Relaxed structures: P21/m HfTe3(001) on Pm-3m SrTiO3(100)

2 cells of HfTe3(001) on 3 of SrTiO3(100), with [010] along [010]; the film is strained by −0.7% and −0.8% in the plane and +0.5% along its normal. The learned potential PET-MAD placed the film on the substrate, for up to three pairs of terminations. DFT then relaxed up to 6 Å on each side of the interface, with the rest of the substrate held and the rest of the film rigid, and the same atoms of each slab alone.

The interface (8 Hf, 45 O, 15 Sr, 24 Te and 15 Ti atoms), relaxed in r2SCAN+rVV10:
107
Lattice="3.902 0 0 0 11.7059 0 0 0 51.2" pbc="T T F"
O 1.989 0.035 6.793
O 0.046 1.98 6.799
O 1.989 3.937 6.793
O 0.046 5.881 6.799
O 1.989 7.839 6.793
O 0.046 9.783 6.799
Ti 1.89 1.905 6.887
Ti 1.89 5.806 6.887
Ti 1.89 9.708 6.887
Sr 3.867 3.886 8.627
Sr 3.867 7.787 8.627
Sr 3.867 11.69 8.627
O 1.97 1.957 8.727
O 1.97 5.859 8.727
O 1.97 9.761 8.727
O 1.979 0.001 10.678
Ti 1.908 1.948 10.695
O 0.022 1.952 10.678
O 1.979 3.902 10.678
Ti 1.908 5.85 10.695
O 0.022 5.854 10.678
O 1.979 7.804 10.678
O 0.022 9.756 10.678
Ti 1.908 9.752 10.695
Sr 0 0 12.617
O 1.951 1.951 12.617
Sr 0 3.902 12.617
O 1.951 5.853 12.617
Sr 0 7.804 12.617
O 1.951 9.755 12.617
O 1.951 0 14.568
O 0 1.951 14.568
Ti 1.951 1.951 14.568
O 1.951 3.902 14.568
O 0 5.853 14.568
Ti 1.951 5.853 14.568
O 1.951 7.804 14.568
O 0 9.755 14.568
Ti 1.951 9.755 14.568
Sr 0 0 16.519
O 1.951 1.951 16.519
Sr 0 3.902 16.519
O 1.951 5.853 16.519
Sr 0 7.804 16.519
O 1.951 9.755 16.519
O 1.951 0 18.47
O 0 1.951 18.47
Ti 1.951 1.951 18.47
O 1.951 3.902 18.47
O 0 5.853 18.47
Ti 1.951 5.853 18.47
O 1.951 7.804 18.47
O 0 9.755 18.47
Ti 1.951 9.755 18.47
Sr 3.901 0.001 20.38
O 1.951 1.951 20.395
Sr 3.901 3.901 20.38
O 1.951 5.857 20.4
Sr 3.901 7.804 20.382
O 1.951 9.751 20.4
O 1.951 -0.001 22.354
O 0 1.951 22.357
Ti 1.95 1.951 22.417
O 1.951 3.903 22.354
O 0 5.856 22.364
Ti 1.95 5.854 22.419
O 1.951 7.804 22.37
O 0 9.752 22.364
Ti 1.95 9.754 22.419
Sr 3.9 -0.001 24.115
Sr 3.901 3.903 24.116
Sr 3.901 7.804 24.132
O 1.952 1.951 24.303
O 1.951 5.844 24.312
O 1.951 9.764 24.312
Te 3.883 0.542 27.612
Te 3.881 3.358 27.615
Te 3.884 6.395 27.592
Te 3.882 9.211 27.596
Hf 1.931 1.95 29.325
Hf 1.932 7.802 29.31
Te 1.932 4.879 30.472
Te 1.932 10.729 30.472
Te 3.882 1.949 31.486
Te 3.883 7.802 31.48
Hf 3.883 4.878 32.661
Hf 3.883 10.731 32.661
Te 1.929 0.442 34.34
Te 1.935 3.437 34.312
Te 1.929 6.294 34.34
Te 1.935 9.29 34.312
Te 3.879 1.942 37.714
Te 3.879 7.795 37.714
Te 3.886 4.786 37.772
Te 3.886 10.639 37.772
Hf 1.932 3.343 39.411
Hf 1.932 9.196 39.411
Te 1.932 0.427 40.59
Te 1.932 6.28 40.59
Te 3.884 3.347 41.609
Te 3.884 9.2 41.609
Hf 3.884 0.429 42.781
Hf 3.884 6.282 42.781
Te 1.931 1.847 44.449
Te 1.931 7.7 44.449
Te 1.936 4.859 44.453
Te 1.936 10.712 44.453

The strained slab of P21/m HfTe3(001) alone (8 Hf and 24 Te atoms), relaxed in r2SCAN+rVV10:
32
Lattice="3.902 0 0 0 11.7059 0 0 0 30.24" pbc="T T F"
Te 3.886 0.553 6.682
Te 3.884 3.344 6.696
Te 3.885 6.406 6.681
Te 3.884 9.197 6.696
Hf 1.934 1.944 8.407
Hf 1.934 7.797 8.406
Te 1.934 4.874 9.565
Te 1.933 10.727 9.565
Te 3.885 1.945 10.581
Te 3.885 7.798 10.58
Hf 3.885 4.874 11.751
Hf 3.885 10.727 11.751
Te 1.93 0.438 13.431
Te 1.937 3.433 13.402
Te 1.93 6.291 13.431
Te 1.937 9.286 13.402
Te 3.881 1.939 16.804
Te 3.881 7.792 16.804
Te 3.887 4.783 16.862
Te 3.887 10.636 16.862
Hf 1.933 3.339 18.501
Hf 1.933 9.192 18.501
Te 1.933 0.424 19.68
Te 1.933 6.277 19.68
Te 3.885 3.343 20.699
Te 3.885 9.196 20.699
Hf 3.885 0.426 21.871
Hf 3.885 6.279 21.871
Te 1.933 1.843 23.539
Te 1.937 4.855 23.543
Te 1.933 7.697 23.539
Te 1.937 10.708 23.543

The interface (8 Hf, 45 O, 15 Sr, 24 Te and 15 Ti atoms), relaxed in r2SCAN+rVV10:
107
Lattice="3.902 0 0 0 11.7059 0 0 0 51.2" pbc="T T F"
O 1.948 1.948 6.881
O 1.948 5.85 6.881
O 1.948 9.752 6.881
Sr 0.004 0.002 7.09
Sr 0.004 3.904 7.09
Sr 0.004 7.806 7.09
O 3.901 1.949 8.827
Ti 1.952 1.952 8.781
O 1.95 3.9 8.826
Ti 1.952 5.854 8.781
O 3.901 5.851 8.827
O 1.95 7.802 8.826
Ti 1.952 9.756 8.781
O 3.901 9.753 8.827
O 1.95 11.704 8.826
Sr 0.002 0.001 10.835
O 1.95 1.949 10.793
Sr 0.002 3.903 10.835
O 1.95 5.851 10.793
Sr 0.002 7.805 10.835
O 1.95 9.753 10.793
O 1.951 0 12.727
O 0 1.951 12.727
Ti 1.951 1.951 12.727
O 1.951 3.902 12.727
O 0 5.853 12.727
Ti 1.951 5.853 12.727
O 1.951 7.804 12.727
O 0 9.755 12.727
Ti 1.951 9.755 12.727
Sr 0 0 14.678
O 1.951 1.951 14.678
Sr 0 3.902 14.678
O 1.951 5.853 14.678
Sr 0 7.804 14.678
O 1.951 9.755 14.678
O 1.951 0 16.63
O 0 1.951 16.63
Ti 1.951 1.951 16.63
O 1.951 3.902 16.63
O 0 5.853 16.63
Ti 1.951 5.853 16.63
O 1.951 7.804 16.63
O 0 9.755 16.63
Ti 1.951 9.755 16.63
Sr 0 0 18.581
O 1.951 1.951 18.581
Sr 0 3.902 18.581
O 1.951 5.853 18.581
Sr 0 7.804 18.581
O 1.951 9.755 18.581
O 1.938 0.017 20.514
Ti 1.979 1.916 20.505
O 3.892 1.968 20.521
O 1.938 3.915 20.52
Ti 1.974 5.818 20.507
O 3.893 5.87 20.51
O 1.939 7.823 20.513
Ti 1.979 9.722 20.507
O 3.892 9.775 20.519
O 1.942 1.959 22.482
O 1.939 5.88 22.461
O 1.939 9.776 22.477
Sr 0.028 3.878 22.571
Sr 0.029 7.772 22.561
Sr 0.028 11.67 22.581
Ti 2.011 1.894 24.325
Ti 2.016 5.8 24.319
Ti 2.014 9.686 24.331
O 1.923 0.037 24.384
O 3.867 1.98 24.446
O 1.924 3.944 24.351
O 3.869 5.878 24.39
O 1.925 7.832 24.365
O 3.867 9.777 24.416
Te 1.964 6.002 27.531
Te 1.97 9.073 27.529
Te 1.974 3.21 27.567
Te 1.98 0.149 27.694
Hf 0.021 4.601 29.271
Hf 0.025 10.429 29.315
Te 0.023 7.514 30.439
Te 0.025 1.674 30.455
Te 1.974 4.594 31.448
Te 1.976 10.432 31.479
Hf 1.976 1.665 32.636
Hf 1.976 7.518 32.636
Te 0.028 0.224 34.286
Te 0.022 3.081 34.315
Te 0.028 6.077 34.286
Te 0.022 8.934 34.315
Te 1.979 1.573 37.746
Te 1.973 4.582 37.688
Te 1.979 7.426 37.746
Te 1.973 10.435 37.688
Hf 0.025 0.13 39.386
Hf 0.025 5.983 39.386
Te 0.025 3.067 40.564
Te 0.025 8.92 40.564
Te 1.977 0.134 41.584
Te 1.977 5.987 41.584
Hf 1.977 3.069 42.755
Hf 1.977 8.922 42.755
Te 0.029 1.646 44.428
Te 0.024 4.487 44.424
Te 0.029 7.499 44.428
Te 0.024 10.34 44.424
